Relaxed structures from a DFT study of Ga on N's site in GaN (P63mc)

They can include metastable forms and reference structures, such as a clean host or a free molecule. Learned potentials proposed many of the starting structures, and made any amorphous part.

A periodic cell (Ga79N77, charge -2), relaxed in HSE06:
156
Lattice="11.1438 -2.7574 5.1846 -1.592 -8.2721 10.3692 6.3679 -5.5148 -10.3692" pbc="T T T"
N 7.954 -6.434 -8.418
Ga 6.347 -7.353 -7.809
N 9.576 -7.361 -5.856
N 6.354 -7.344 -5.87
N 4.754 -4.612 -5.868
N 12.729 -7.333 -5.79
Ga 7.964 -6.458 -5.27
Ga 6.381 -9.158 -5.183
Ga 9.553 -9.181 -5.168
Ga 4.779 -6.431 -5.19
Ga 11.133 -6.423 -5.171
N 7.961 -6.512 -3.372
N 6.295 -3.639 -3.373
N 15.901 -9.201 -3.264
N 6.371 -9.186 -3.234
N 9.557 -9.196 -3.224
N 12.734 -9.188 -3.24
N 4.785 -6.427 -3.236
N 11.128 -6.424 -3.221
N 3.175 -3.676 -3.238
Ga 7.961 -4.594 -2.843
Ga 4.785 -10.096 -2.59
Ga 7.962 -10.101 -2.592
Ga 11.149 -10.114 -2.595
Ga 14.318 -10.115 -2.6
Ga 15.896 -7.369 -2.622
Ga 6.394 -7.332 -2.585
Ga 9.524 -7.338 -2.577
Ga 12.716 -7.349 -2.586
Ga 4.795 -4.579 -2.588
Ga 7.967 -4.59 -0.65
N 6.354 -12.869 -0.633
N 11.181 -10.157 -0.644
N 4.742 -10.15 -0.641
N 7.953 -10.124 -0.638
N 14.331 -10.111 -0.643
N 6.302 -7.471 -0.644
N 9.612 -7.48 -0.637
N 12.733 -7.355 -0.634
N 3.183 -7.349 -0.635
N 4.631 -4.585 -0.643
N 11.3 -4.583 -0.634
N 3.159 -1.829 -0.634
Ga 4.755 -11.966 0.004
Ga 11.165 -11.979 -0.01
Ga 7.943 -11.943 -0.003
Ga 14.331 -11.949 -0.003
Ga 9.59 -9.263 -0.001
Ga 6.333 -9.25 -0.005
Ga 12.74 -9.191 -0.004
Ga 4.804 -6.413 -0.005
Ga 11.114 -6.416 -0.005
Ga 14.326 -6.437 -0.006
Ga 3.102 -3.674 0
Ga 1.577 -0.917 0.002
Ga 7.958 -6.65 0.088
Ga 6.177 -3.576 0.09
N 9.538 -14.69 1.947
N 11.155 -11.957 1.945
N 7.957 -11.944 1.947
N 3.181 -9.187 1.943
N 6.357 -9.209 1.945
N 4.762 -11.956 1.952
N 14.332 -11.942 1.955
N 9.572 -9.217 1.954
N 12.742 -9.195 1.953
N 1.593 -6.43 1.956
N 4.775 -6.433 1.964
N 11.137 -6.434 1.961
N 3.153 -3.679 1.956
N 7.955 -6.533 2.068
N 6.281 -3.631 2.072
N 9.632 -3.633 2.075
Ga 7.955 -4.6 2.458
Ga 6.364 -12.866 2.573
Ga 9.557 -12.863 2.573
Ga 12.744 -12.872 2.587
Ga 4.769 -10.11 2.574
Ga 7.96 -10.097 2.573
Ga 11.158 -10.124 2.595
Ga 14.343 -10.1 2.597
Ga 3.185 -7.35 2.589
Ga 6.345 -7.38 2.631
Ga 9.568 -7.381 2.625
Ga 12.731 -7.352 2.583
Ga 1.577 -4.594 2.602
Ga 4.74 -4.601 2.632
Ga 11.176 -4.603 2.625
Ga 3.188 -1.842 2.575
Ga 6.354 -1.81 2.629
N 6.372 -12.861 4.513
N 9.574 -12.874 4.511
N 12.734 -12.863 4.543
N 1.657 -10.112 4.544
N 4.793 -10.091 4.509
N 7.967 -10.085 4.512
N 11.145 -10.117 4.548
N 12.678 -7.362 4.538
N 3.19 -7.35 4.547
N 7.944 -4.605 4.5
N 14.307 -15.618 4.575
N 6.346 -7.369 4.581
N 9.547 -7.367 4.575
N 1.597 -4.581 4.553
N 4.758 -4.608 4.582
N 11.145 -4.609 4.576
Ga 4.743 -11.936 5.099
Ga 7.992 -11.928 5.105
Ga 9.522 -3.692 5.141
Ga 12.724 -14.693 5.199
Ga 11.144 -11.951 5.189
Ga 14.324 -11.941 5.176
Ga 3.22 -9.189 5.191
Ga 6.377 -9.207 5.199
Ga 9.554 -9.199 5.199
Ga 12.736 -9.193 5.183
Ga 1.613 -6.418 5.19
Ga 4.773 -6.44 5.209
Ga 7.946 -6.43 5.16
Ga 11.119 -6.444 5.198
Ga 6.371 -3.679 5.159
N 8.035 -11.909 7.002
N 12.72 -14.698 7.145
N 11.155 -11.946 7.138
N 3.193 -9.184 7.139
N 6.376 -9.214 7.149
N 9.56 -9.189 7.145
N 1.598 -6.428 7.142
N 7.952 -6.438 7.131
N 11.135 -6.438 7.143
N 4.781 -6.445 7.156
Ga 12.738 -12.863 7.781
Ga 9.533 -12.849 7.793
Ga 1.61 -10.114 7.778
Ga 4.781 -10.144 7.79
Ga 7.97 -10.144 7.796
Ga 11.146 -10.111 7.782
Ga 3.185 -7.354 7.783
Ga 6.374 -7.377 7.784
Ga 9.543 -7.353 7.777
Ga 0.005 -7.349 7.78
N 11.179 -10.092 9.738
N 4.702 -10.001 9.731
N 8.053 -9.998 9.738
N 6.386 -7.375 9.737
N 3.162 -7.314 9.731
N 9.579 -7.302 9.728
Ga 11.232 -11.937 10.379
Ga 6.377 -9.242 10.366
Ga 3.142 -9.14 10.367
Ga 9.606 -9.126 10.377
Ga 8.16 -11.845 10.461
N 11.172 -11.942 12.336
N 6.368 -9.196 12.335
N 9.569 -9.171 12.334
Ga 7.971 -10.084 12.995
